Relaxed structures from a DFT study of Cl2 adsorbed on TiN(111), with a full layer of NH in the places of the next N

They can include metastable forms and reference structures, such as a clean host or a free molecule. Learned potentials proposed many of the starting structures, and made any amorphous part.

A slab (Cl2H12N48O12Ti48), relaxed in r2SCAN+rVV10 with the first 48 atoms held:
122
Lattice="10.3475 0 0 -5.1737 8.9612 0 0 0 27" pbc="T T F"
O 1.725 0 5
O 6.898 0 5
O -0.862 1.494 5
O 4.311 1.494 5
O 1.725 2.987 5
O 6.898 2.987 5
O -0.862 4.481 5
O 4.311 4.481 5
O -3.449 5.974 5
O 1.725 5.974 5
O -0.862 7.468 5
O 4.311 7.468 5
Ti 3.449 0 5.95
Ti 8.623 0 5.95
Ti 0.862 1.494 5.95
Ti 6.036 1.494 5.95
Ti -1.725 2.987 5.95
Ti 3.449 2.987 5.95
Ti 0.862 4.481 5.95
Ti 6.036 4.481 5.95
Ti -1.725 5.974 5.95
Ti 3.449 5.974 5.95
Ti -4.311 7.468 5.95
Ti 0.862 7.468 5.95
N 0 0 7.17
N 5.174 0 7.17
N 2.587 1.494 7.17
N 7.761 1.494 7.17
N 0 2.987 7.17
N 5.174 2.987 7.17
N -2.587 4.481 7.17
N 2.587 4.481 7.17
N 0 5.974 7.17
N 5.174 5.974 7.17
N -2.587 7.468 7.17
N 2.587 7.468 7.17
Ti 1.725 0 8.389
Ti 6.898 0 8.389
Ti -0.862 1.494 8.389
Ti 4.311 1.494 8.389
Ti 1.725 2.987 8.389
Ti 6.898 2.987 8.389
Ti -0.862 4.481 8.389
Ti 4.311 4.481 8.389
Ti -3.449 5.974 8.389
Ti 1.725 5.974 8.389
Ti -0.862 7.468 8.389
Ti 4.311 7.468 8.389
N 3.451 0.003 9.613
N 8.624 0.002 9.607
N 0.868 1.495 9.608
N 6.034 1.494 9.614
N -1.723 2.988 9.607
N 3.451 2.986 9.614
N 0.863 4.483 9.607
N 6.034 4.478 9.608
N -1.725 5.975 9.607
N 3.449 5.976 9.607
N -4.31 7.468 9.607
N 0.861 7.473 9.608
Ti 0.008 0.007 10.818
Ti 5.173 0.004 10.843
Ti 2.59 1.496 10.843
Ti 7.766 1.497 10.811
Ti 0.008 2.988 10.818
Ti 5.175 2.989 10.844
Ti 2.587 4.487 10.811
Ti 7.757 4.48 10.819
Ti 0.001 5.985 10.818
Ti 5.175 5.971 10.819
Ti -2.587 7.468 10.813
Ti 2.583 7.475 10.818
N -0.856 1.496 12.043
N -0.862 4.482 12.018
N 1.723 5.98 12.043
N 6.897 5.971 12.043
N 4.312 7.469 12.018
N 1.722 0.008 12.052
N 4.312 1.496 12.064
N 1.721 2.983 12.052
N 6.897 2.995 12.053
N 4.319 4.484 12.053
N -0.854 7.469 12.052
N 1.723 8.956 12.052
Ti 3.454 0.009 13.306
Ti 8.614 0.001 13.277
Ti 6.039 1.501 13.306
Ti 3.454 2.993 13.306
Ti 8.613 3 13.277
Ti 0.867 4.474 13.277
Ti -1.709 5.99 13.277
Ti 3.465 5.973 13.277
Ti -4.305 7.49 13.277
Ti 0.828 1.501 13.378
Ti 6.059 4.521 13.379
Ti 0.886 7.441 13.378
N 7.762 1.496 14.334
N -0.013 3.003 14.334
N -2.566 4.488 14.334
N 2.588 4.483 14.334
N -0.003 5.956 14.333
N 5.169 5.997 14.335
N -2.586 7.47 14.334
N 2.607 7.464 14.334
N 5.16 8.949 14.333
N 5.176 0.001 14.359
N 2.586 1.496 14.359
N 5.176 2.992 14.359
H 7.857 1.49 15.348
H -0.173 3.26 15.345
H -2.264 4.492 15.345
H 2.535 4.563 15.348
H -0.148 5.689 15.344
H 5.022 6.259 15.346
H -2.636 7.383 15.348
H 2.909 7.454 15.345
H 5.001 8.69 15.344
H 2.534 1.493 15.375
H 5.197 3.027 15.375
H 0.025 8.916 15.375
Cl -0.859 4.481 16.881
Cl 4.309 7.471 16.881

A slab (Cl2H12N48O12Ti48), relaxed in r2SCAN+rVV10 with the first 48 atoms held:
122
Lattice="10.3475 0 0 -5.1737 8.9612 0 0 0 27" pbc="T T F"
O 1.725 0 5
O 6.898 0 5
O -0.862 1.494 5
O 4.311 1.494 5
O 1.725 2.987 5
O 6.898 2.987 5
O -0.862 4.481 5
O 4.311 4.481 5
O -3.449 5.974 5
O 1.725 5.974 5
O -0.862 7.468 5
O 4.311 7.468 5
Ti 3.449 0 5.95
Ti 8.623 0 5.95
Ti 0.862 1.494 5.95
Ti 6.036 1.494 5.95
Ti -1.725 2.987 5.95
Ti 3.449 2.987 5.95
Ti 0.862 4.481 5.95
Ti 6.036 4.481 5.95
Ti -1.725 5.974 5.95
Ti 3.449 5.974 5.95
Ti -4.311 7.468 5.95
Ti 0.862 7.468 5.95
N 0 0 7.17
N 5.174 0 7.17
N 2.587 1.494 7.17
N 7.761 1.494 7.17
N 0 2.987 7.17
N 5.174 2.987 7.17
N -2.587 4.481 7.17
N 2.587 4.481 7.17
N 0 5.974 7.17
N 5.174 5.974 7.17
N -2.587 7.468 7.17
N 2.587 7.468 7.17
Ti 1.725 0 8.389
Ti 6.898 0 8.389
Ti -0.862 1.494 8.389
Ti 4.311 1.494 8.389
Ti 1.725 2.987 8.389
Ti 6.898 2.987 8.389
Ti -0.862 4.481 8.389
Ti 4.311 4.481 8.389
Ti -3.449 5.974 8.389
Ti 1.725 5.974 8.389
Ti -0.862 7.468 8.389
Ti 4.311 7.468 8.389
N 3.453 0.002 9.605
N 8.62 0.002 9.61
N 0.864 1.492 9.608
N 6.035 1.497 9.615
N 3.451 2.991 9.609
N 8.622 2.986 9.606
N 0.866 4.483 9.605
N 6.033 4.482 9.61
N -1.723 5.973 9.608
N 3.449 5.978 9.615
N 0.864 7.472 9.609
N 6.035 7.466 9.605
Ti 5.171 0.001 10.831
Ti 2.605 1.494 10.815
Ti 7.766 1.499 10.833
Ti -0.002 2.998 10.811
Ti 5.168 3.002 10.836
Ti 2.584 4.481 10.831
Ti 7.756 4.468 10.813
Ti 0.018 5.975 10.815
Ti 5.179 5.98 10.833
Ti -2.589 7.478 10.811
Ti 2.581 7.483 10.835
Ti 5.169 8.949 10.813
N 9.479 1.499 12.032
N 1.726 2.997 12.031
N -0.859 4.477 12.034
N 6.892 5.979 12.032
N -0.861 7.478 12.031
N -3.445 8.957 12.034
N 4.309 1.491 12.058
N 6.904 2.989 12.058
N 4.314 4.479 12.059
N 1.722 5.972 12.058
N 4.317 7.47 12.057
N 1.728 8.96 12.059
Ti 0.858 1.516 13.219
Ti -1.729 5.997 13.219
Ti 3.432 0.016 13.347
Ti 8.645 0.002 13.324
Ti 6.048 1.486 13.294
Ti 3.449 2.977 13.322
Ti 0.845 4.496 13.347
Ti 6.058 4.482 13.325
Ti 3.461 5.967 13.294
Ti -4.303 7.497 13.35
Ti 0.862 7.458 13.323
Ti -1.716 3.017 13.35
N 0.001 0.017 14.326
N 2.575 1.502 14.326
N 0 2.991 14.324
N -2.585 4.497 14.325
N -0.012 5.983 14.326
N -2.587 7.471 14.325
N 7.772 1.493 14.357
N 5.177 2.986 14.35
N 2.586 4.472 14.357
N 5.185 5.974 14.357
N 2.591 7.466 14.35
N -0.001 8.953 14.358
H 0.165 0.286 15.331
H 2.26 1.49 15.329
H 0.146 2.727 15.341
H -2.42 4.767 15.331
H -0.327 5.97 15.329
H -2.442 7.209 15.341
H 7.834 1.521 15.374
H 5.18 2.972 15.367
H 2.522 4.431 15.373
H 5.246 6.003 15.374
H 2.593 7.454 15.367
H -0.064 8.911 15.373
Cl 0.803 1.551 16.868
Cl -1.783 6.023 16.869

A slab (Cl2H12N48O12Ti48), relaxed in r2SCAN+rVV10 with the first 48 atoms held:
122
Lattice="10.3475 0 0 -5.1737 8.9612 0 0 0 27" pbc="T T F"
O 1.725 0 5
O 6.898 0 5
O -0.862 1.494 5
O 4.311 1.494 5
O 1.725 2.987 5
O 6.898 2.987 5
O -0.862 4.481 5
O 4.311 4.481 5
O -3.449 5.974 5
O 1.725 5.974 5
O -0.862 7.468 5
O 4.311 7.468 5
Ti 3.449 0 5.95
Ti 8.623 0 5.95
Ti 0.862 1.494 5.95
Ti 6.036 1.494 5.95
Ti -1.725 2.987 5.95
Ti 3.449 2.987 5.95
Ti 0.862 4.481 5.95
Ti 6.036 4.481 5.95
Ti -1.725 5.974 5.95
Ti 3.449 5.974 5.95
Ti -4.311 7.468 5.95
Ti 0.862 7.468 5.95
N 0 0 7.17
N 5.174 0 7.17
N 2.587 1.494 7.17
N 7.761 1.494 7.17
N 0 2.987 7.17
N 5.174 2.987 7.17
N -2.587 4.481 7.17
N 2.587 4.481 7.17
N 0 5.974 7.17
N 5.174 5.974 7.17
N -2.587 7.468 7.17
N 2.587 7.468 7.17
Ti 1.725 0 8.389
Ti 6.898 0 8.389
Ti -0.862 1.494 8.389
Ti 4.311 1.494 8.389
Ti 1.725 2.987 8.389
Ti 6.898 2.987 8.389
Ti -0.862 4.481 8.389
Ti 4.311 4.481 8.389
Ti -3.449 5.974 8.389
Ti 1.725 5.974 8.389
Ti -0.862 7.468 8.389
Ti 4.311 7.468 8.389
N 3.448 0.006 9.607
N 8.625 0.003 9.608
N 0.864 1.497 9.613
N 6.039 1.495 9.608
N -1.72 2.987 9.611
N 3.449 2.987 9.614
N 0.864 4.479 9.611
N 6.037 4.48 9.607
N -1.725 5.976 9.604
N 3.448 5.973 9.606
N -4.313 7.471 9.609
N 0.862 7.469 9.607
Ti -0.001 0.007 10.821
Ti 5.171 0.014 10.818
Ti 2.588 1.495 10.842
Ti 7.767 1.497 10.829
Ti 0.009 2.99 10.842
Ti 5.184 2.986 10.818
Ti -2.58 4.487 10.817
Ti 2.588 4.484 10.836
Ti -0.008 5.972 10.807
Ti 5.167 5.973 10.813
Ti -2.583 7.476 10.816
Ti 2.594 7.467 10.815
N 6.903 0.008 12.029
N 6.9 2.986 12.046
N 4.309 4.488 12.046
N -3.444 5.977 12.018
N 1.733 5.973 12.036
N -0.867 7.469 12.034
N 4.31 7.465 12.046
N 1.732 0 12.051
N 4.311 1.491 12.059
N 9.481 1.496 12.06
N 1.725 2.991 12.063
N -0.863 4.483 12.055
Ti 0.881 7.471 13.233
Ti 8.622 0.004 13.315
Ti 0.859 1.504 13.312
Ti 6.012 1.486 13.318
Ti 3.445 2.995 13.299
Ti 8.601 3.007 13.338
Ti 0.868 4.497 13.312
Ti 6.035 4.491 13.269
Ti -1.703 5.967 13.307
Ti -4.295 7.473 13.272
Ti 3.484 6.01 13.378
Ti -1.709 8.943 13.36
N 0.005 0.001 14.341
N 5.174 2.996 14.34
N 7.749 4.492 14.329
N 0.012 5.985 14.328
N 5.199 5.976 14.321
N -2.588 7.452 14.345
N 2.584 7.477 14.318
N 0.008 8.952 14.325
N 2.583 1.495 14.356
N 7.749 1.486 14.359
N -0.001 2.991 14.354
N 2.589 4.49 14.361
H 7.562 4.732 15.342
H 5.512 5.945 15.346
H 0.095 6.196 15.335
H 2.273 7.536 15.344
H 0.214 8.707 15.337
H 7.691 1.419 15.375
H 2.616 1.456 15.372
H -0.038 3.032 15.37
H 5.231 3.065 15.355
H 2.599 4.551 15.377
H -2.709 7.223 15.352
H 5.176 8.848 15.353
Cl 6.712 5.806 16.884
Cl 1.106 7.76 16.884

A slab (Cl2H12N48O12Ti48), relaxed in r2SCAN+rVV10 with the first 48 atoms held:
122
Lattice="10.3475 0 0 -5.1737 8.9612 0 0 0 27" pbc="T T F"
O 1.725 0 5
O 6.898 0 5
O -0.862 1.494 5
O 4.311 1.494 5
O 1.725 2.987 5
O 6.898 2.987 5
O -0.862 4.481 5
O 4.311 4.481 5
O -3.449 5.974 5
O 1.725 5.974 5
O -0.862 7.468 5
O 4.311 7.468 5
Ti 3.449 0 5.95
Ti 8.623 0 5.95
Ti 0.862 1.494 5.95
Ti 6.036 1.494 5.95
Ti -1.725 2.987 5.95
Ti 3.449 2.987 5.95
Ti 0.862 4.481 5.95
Ti 6.036 4.481 5.95
Ti -1.725 5.974 5.95
Ti 3.449 5.974 5.95
Ti -4.311 7.468 5.95
Ti 0.862 7.468 5.95
N 0 0 7.17
N 5.174 0 7.17
N 2.587 1.494 7.17
N 7.761 1.494 7.17
N 0 2.987 7.17
N 5.174 2.987 7.17
N -2.587 4.481 7.17
N 2.587 4.481 7.17
N 0 5.974 7.17
N 5.174 5.974 7.17
N -2.587 7.468 7.17
N 2.587 7.468 7.17
Ti 1.725 0 8.389
Ti 6.898 0 8.389
Ti -0.862 1.494 8.389
Ti 4.311 1.494 8.389
Ti 1.725 2.987 8.389
Ti 6.898 2.987 8.389
Ti -0.862 4.481 8.389
Ti 4.311 4.481 8.389
Ti -3.449 5.974 8.389
Ti 1.725 5.974 8.389
Ti -0.862 7.468 8.389
Ti 4.311 7.468 8.389
N 3.45 0.006 9.612
N 8.624 0.002 9.611
N 0.867 1.497 9.612
N 6.031 1.498 9.612
N 3.449 2.989 9.61
N 8.609 2.987 9.599
N 0.868 4.478 9.61
N 6.031 4.478 9.612
N -1.725 5.974 9.611
N 3.451 5.968 9.611
N -4.303 7.482 9.599
N 0.869 7.457 9.597
Ti 0.016 0.005 10.834
Ti 7.749 1.505 10.83
Ti -0.044 2.987 10.798
Ti 7.752 4.47 10.833
Ti 0.016 5.972 10.83
Ti 5.199 6.016 10.799
Ti -2.588 7.485 10.828
Ti 2.583 7.454 10.827
Ti 0.024 8.924 10.797
Ti 2.615 1.54 10.878
Ti 5.127 2.989 10.875
Ti 2.611 4.444 10.876
N 6.896 0 12.044
N -0.856 1.504 12.045
N 4.338 1.452 12.01
N 1.686 2.993 12.015
N -0.863 4.478 12.047
N 4.328 4.516 12.016
N 1.729 5.969 12.044
N 6.889 5.976 12.045
N -0.858 7.472 12.043
N 4.317 7.469 12.046
N 1.733 0.011 12.051
N 6.887 2.987 12.051
Ti 0.879 4.452 13.231
Ti 3.475 5.953 13.232
Ti 8.629 0.013 13.28
Ti 3.472 0.059 13.254
Ti 5.98 1.512 13.254
Ti 0.918 1.552 13.254
Ti 8.616 2.994 13.331
Ti 5.967 4.466 13.251
Ti -1.727 5.976 13.281
Ti -4.304 7.482 13.335
Ti 0.873 7.463 13.312
N 0.009 0.02 14.335
N 7.754 1.493 14.338
N -0.006 2.992 14.332
N 7.743 4.486 14.336
N -0.005 5.973 14.333
N 5.177 5.987 14.331
N -2.58 7.476 14.338
N 2.594 7.474 14.333
N 0.007 8.952 14.339
N 2.605 1.465 14.467
N 5.195 2.96 14.471
N 2.528 4.591 14.52
H -0.032 0.089 15.349
H 2.235 0.958 15.275
H 0.136 2.957 15.342
H 5.819 3.024 15.279
Ti 3.385 3.108 15.324
H 7.689 4.55 15.349
H 2.215 5.124 15.336
H 5.129 5.838 15.341
H -0.058 5.893 15.344
H 2.679 7.475 15.345
H 5.163 0.011 15.354
H 7.736 1.425 15.352
H -2.524 7.448 15.352
Cl 1.855 2.593 17.077
Cl 4.599 4.183 17.074

A slab (Cl2H12N48O12Ti48), relaxed in r2SCAN+rVV10 with the first 48 atoms held:
122
Lattice="10.3475 0 0 -5.1737 8.9612 0 0 0 27" pbc="T T F"
O 1.725 0 5
O 6.898 0 5
O -0.862 1.494 5
O 4.311 1.494 5
O 1.725 2.987 5
O 6.898 2.987 5
O -0.862 4.481 5
O 4.311 4.481 5
O -3.449 5.974 5
O 1.725 5.974 5
O -0.862 7.468 5
O 4.311 7.468 5
Ti 3.449 0 5.95
Ti 8.623 0 5.95
Ti 0.862 1.494 5.95
Ti 6.036 1.494 5.95
Ti -1.725 2.987 5.95
Ti 3.449 2.987 5.95
Ti 0.862 4.481 5.95
Ti 6.036 4.481 5.95
Ti -1.725 5.974 5.95
Ti 3.449 5.974 5.95
Ti -4.311 7.468 5.95
Ti 0.862 7.468 5.95
N 0 0 7.17
N 5.174 0 7.17
N 2.587 1.494 7.17
N 7.761 1.494 7.17
N 0 2.987 7.17
N 5.174 2.987 7.17
N -2.587 4.481 7.17
N 2.587 4.481 7.17
N 0 5.974 7.17
N 5.174 5.974 7.17
N -2.587 7.468 7.17
N 2.587 7.468 7.17
Ti 1.725 0 8.389
Ti 6.898 0 8.389
Ti -0.862 1.494 8.389
Ti 4.311 1.494 8.389
Ti 1.725 2.987 8.389
Ti 6.898 2.987 8.389
Ti -0.862 4.481 8.389
Ti 4.311 4.481 8.389
Ti -3.449 5.974 8.389
Ti 1.725 5.974 8.389
Ti -0.862 7.468 8.389
Ti 4.311 7.468 8.389
N 3.449 0.004 9.605
N 0.863 1.498 9.61
N 6.036 1.494 9.607
N -1.721 2.99 9.61
N 3.448 2.991 9.611
N 0.863 4.481 9.614
N 6.04 4.482 9.605
N -1.721 5.975 9.611
N 3.448 5.974 9.611
N -4.311 7.469 9.607
N 0.862 7.466 9.611
N 3.449 8.96 9.605
Ti 5.165 0 10.814
Ti 10.339 0.006 10.813
Ti 2.588 1.498 10.827
Ti 7.77 1.489 10.813
Ti 0.003 2.992 10.837
Ti 5.179 3.001 10.813
Ti -2.584 4.484 10.827
Ti 2.585 4.484 10.837
Ti 0.003 5.974 10.836
Ti 5.178 5.967 10.813
Ti -2.577 7.479 10.814
Ti 2.588 7.47 10.829
N 1.732 0.006 12.032
N 4.305 1.491 12.033
N 6.9 2.997 12.032
N 6.9 5.968 12.033
N 4.306 7.473 12.033
N 1.732 8.959 12.033
N -0.863 1.493 12.056
N 1.728 2.985 12.06
N -0.866 4.482 12.059
N 4.316 4.482 12.056
N 1.728 5.98 12.06
N -0.863 7.472 12.057
Ti 6.041 1.501 13.229
Ti -4.308 7.476 13.229
Ti 8.644 0.038 13.348
Ti 0.87 1.488 13.314
Ti 3.463 2.983 13.317
Ti 8.614 2.992 13.315
Ti 0.867 4.488 13.315
Ti 6.005 4.489 13.348
Ti -1.734 5.984 13.316
Ti 3.462 5.992 13.317
Ti 0.871 7.487 13.316
Ti -1.703 8.938 13.349
N 5.186 0.01 14.324
N 7.75 1.502 14.323
N 0.003 2.992 14.35
N 5.176 2.977 14.323
N 5.176 5.989 14.323
N -2.597 7.464 14.323
N -5.161 8.956 14.323
N 2.594 1.485 14.362
N 2.586 4.483 14.35
N 7.749 4.483 14.362
N 0.003 5.974 14.35
N 2.595 7.481 14.363
H 5.334 0.267 15.334
H 7.445 1.5 15.332
H 5.33 2.716 15.331
H 5.33 6.248 15.334
H -2.902 7.46 15.331
H -5.015 8.693 15.331
H 2.625 1.424 15.38
H -0.037 2.925 15.364
H 2.656 4.478 15.365
H 7.678 4.478 15.38
H -0.037 6.031 15.365
H 2.625 7.535 15.38
Cl 6.048 1.5 16.875
Cl 6.036 7.449 16.873

A slab (Cl2H12N48O12Ti48), relaxed in r2SCAN+rVV10 with the first 48 atoms held:
122
Lattice="10.3475 0 0 -5.1737 8.9612 0 0 0 27" pbc="T T F"
O 1.725 0 5
O 6.898 0 5
O -0.862 1.494 5
O 4.311 1.494 5
O 1.725 2.987 5
O 6.898 2.987 5
O -0.862 4.481 5
O 4.311 4.481 5
O -3.449 5.974 5
O 1.725 5.974 5
O -0.862 7.468 5
O 4.311 7.468 5
Ti 3.449 0 5.95
Ti 8.623 0 5.95
Ti 0.862 1.494 5.95
Ti 6.036 1.494 5.95
Ti -1.725 2.987 5.95
Ti 3.449 2.987 5.95
Ti 0.862 4.481 5.95
Ti 6.036 4.481 5.95
Ti -1.725 5.974 5.95
Ti 3.449 5.974 5.95
Ti -4.311 7.468 5.95
Ti 0.862 7.468 5.95
N 0 0 7.17
N 5.174 0 7.17
N 2.587 1.494 7.17
N 7.761 1.494 7.17
N 0 2.987 7.17
N 5.174 2.987 7.17
N -2.587 4.481 7.17
N 2.587 4.481 7.17
N 0 5.974 7.17
N 5.174 5.974 7.17
N -2.587 7.468 7.17
N 2.587 7.468 7.17
Ti 1.725 0 8.389
Ti 6.898 0 8.389
Ti -0.862 1.494 8.389
Ti 4.311 1.494 8.389
Ti 1.725 2.987 8.389
Ti 6.898 2.987 8.389
Ti -0.862 4.481 8.389
Ti 4.311 4.481 8.389
Ti -3.449 5.974 8.389
Ti 1.725 5.974 8.389
Ti -0.862 7.468 8.389
Ti 4.311 7.468 8.389
N 3.449 0.002 9.607
N 8.623 0.001 9.607
N 0.861 1.499 9.608
N 6.037 1.494 9.607
N -1.723 2.99 9.613
N 3.45 2.989 9.607
N 0.861 4.481 9.614
N 6.041 4.482 9.608
N -1.723 5.973 9.614
N 3.45 5.975 9.607
N -4.31 7.47 9.607
N 0.861 7.465 9.608
Ti 0.002 0.01 10.818
Ti 2.583 1.501 10.818
Ti 7.761 1.494 10.812
Ti 0 2.991 10.843
Ti 5.182 2.994 10.818
Ti -2.583 4.482 10.843
Ti 2.592 4.484 10.811
Ti 0.001 5.976 10.845
Ti 5.182 5.975 10.818
Ti -2.586 7.474 10.811
Ti 2.583 7.467 10.819
Ti 0.001 8.958 10.819
N 1.723 0.006 12.043
N 4.312 1.495 12.018
N 4.317 4.482 12.043
N 4.312 7.469 12.018
N 1.723 8.958 12.043
N -0.854 1.495 12.052
N 1.723 2.982 12.052
N 6.895 2.995 12.052
N -0.861 4.482 12.064
N 1.723 5.982 12.053
N 6.895 5.97 12.052
N -0.854 7.471 12.053
Ti 8.639 0.016 13.277
Ti 6.043 1.515 13.277
Ti -1.72 2.996 13.306
Ti 3.441 2.988 13.277
Ti 0.865 4.488 13.306
Ti -1.72 5.98 13.305
Ti 3.44 5.987 13.277
Ti -4.306 7.461 13.277
Ti -1.708 8.959 13.277
Ti 0.886 1.467 13.378
Ti 6.002 4.488 13.378
Ti 0.886 7.508 13.38
N 5.169 0.022 14.334
N 2.608 1.49 14.334
N 7.762 1.496 14.334
N 5.16 2.975 14.333
N 2.588 4.483 14.334
N 5.161 5.99 14.334
N -2.585 7.47 14.334
N 2.608 7.475 14.335
N 5.17 8.943 14.333
N 0.003 2.988 14.359
N -2.587 4.483 14.359
N 0.003 5.979 14.359
H 5.022 0.285 15.346
H 7.712 1.409 15.348
H 2.91 1.48 15.345
H 5.001 2.716 15.344
H 2.683 4.477 15.348
H 5.001 6.247 15.345
H -2.638 7.55 15.348
H 2.91 7.479 15.346
H 5.025 8.676 15.344
H 0.025 2.941 15.375
H 7.709 4.479 15.375
H 0.023 6.014 15.375
Cl 4.309 1.497 16.881
Cl 4.315 7.469 16.881

A slab (Cl2H12N48O12Ti48), relaxed in r2SCAN+rVV10 with the first 48 atoms held:
122
Lattice="10.3475 0 0 -5.1737 8.9612 0 0 0 27" pbc="T T F"
O 1.725 0 5
O 6.898 0 5
O -0.862 1.494 5
O 4.311 1.494 5
O 1.725 2.987 5
O 6.898 2.987 5
O -0.862 4.481 5
O 4.311 4.481 5
O -3.449 5.974 5
O 1.725 5.974 5
O -0.862 7.468 5
O 4.311 7.468 5
Ti 3.449 0 5.95
Ti 8.623 0 5.95
Ti 0.862 1.494 5.95
Ti 6.036 1.494 5.95
Ti -1.725 2.987 5.95
Ti 3.449 2.987 5.95
Ti 0.862 4.481 5.95
Ti 6.036 4.481 5.95
Ti -1.725 5.974 5.95
Ti 3.449 5.974 5.95
Ti -4.311 7.468 5.95
Ti 0.862 7.468 5.95
N 0 0 7.17
N 5.174 0 7.17
N 2.587 1.494 7.17
N 7.761 1.494 7.17
N 0 2.987 7.17
N 5.174 2.987 7.17
N -2.587 4.481 7.17
N 2.587 4.481 7.17
N 0 5.974 7.17
N 5.174 5.974 7.17
N -2.587 7.468 7.17
N 2.587 7.468 7.17
Ti 1.725 0 8.389
Ti 6.898 0 8.389
Ti -0.862 1.494 8.389
Ti 4.311 1.494 8.389
Ti 1.725 2.987 8.389
Ti 6.898 2.987 8.389
Ti -0.862 4.481 8.389
Ti 4.311 4.481 8.389
Ti -3.449 5.974 8.389
Ti 1.725 5.974 8.389
Ti -0.862 7.468 8.389
Ti 4.311 7.468 8.389
N 3.449 0.001 9.607
N 8.623 0.002 9.607
N 0.863 1.494 9.607
N 6.035 1.499 9.607
N -1.724 2.989 9.607
N 3.451 2.99 9.613
N 0.867 4.482 9.608
N 6.034 4.481 9.614
N -1.723 5.975 9.607
N 3.451 5.973 9.614
N 0.863 7.47 9.607
N 6.035 7.465 9.608
Ti 5.176 0.011 10.818
Ti 2.587 1.494 10.813
Ti 7.757 1.501 10.817
Ti 0.008 2.994 10.818
Ti 5.174 2.991 10.843
Ti -2.582 4.484 10.812
Ti 2.59 4.483 10.843
Ti 0.008 5.975 10.818
Ti 5.175 5.976 10.844
Ti -2.591 7.467 10.819
Ti 2.588 7.474 10.812
Ti -5.172 8.958 10.819
N 6.897 0.006 12.043
N -0.862 1.495 12.018
N -0.856 4.482 12.042
N -0.862 7.469 12.018
N -3.451 8.958 12.043
N 4.32 1.495 12.052
N 1.722 2.995 12.052
N 6.896 2.982 12.052
N 4.312 4.482 12.064
N -3.451 5.982 12.053
N 1.721 5.97 12.052
N 4.319 7.471 12.053
Ti 3.465 0.016 13.276
Ti 0.869 1.516 13.277
Ti 3.454 2.996 13.305
Ti 8.614 2.988 13.276
Ti 6.039 4.488 13.305
Ti -1.734 5.987 13.277
Ti 3.454 5.98 13.306
Ti 0.867 7.461 13.277
Ti 3.465 8.96 13.276
Ti 6.06 1.467 13.379
Ti 0.828 4.488 13.377
Ti -4.288 7.508 13.379
N -0.005 0.022 14.335
N 2.589 1.496 14.334
N 7.781 1.49 14.333
N -0.014 2.975 14.333
N -2.586 4.483 14.334
N -0.013 5.99 14.334
N -2.566 7.475 14.334
N 2.588 7.47 14.333
N -0.004 8.943 14.333
N 5.176 2.988 14.359
N 2.586 4.483 14.359
N 5.176 5.979 14.359
H -0.152 0.283 15.345
H 2.539 1.408 15.348
H 8.085 1.481 15.345
H -0.175 2.717 15.343
H -2.491 4.475 15.348
H -0.173 6.246 15.345
H -2.265 7.48 15.345
H 2.536 7.551 15.348
H -0.15 8.676 15.344
H 5.199 2.941 15.375
H 2.535 4.479 15.375
H 5.197 6.014 15.375
Cl 9.468 1.502 16.88
Cl -0.861 7.472 16.88
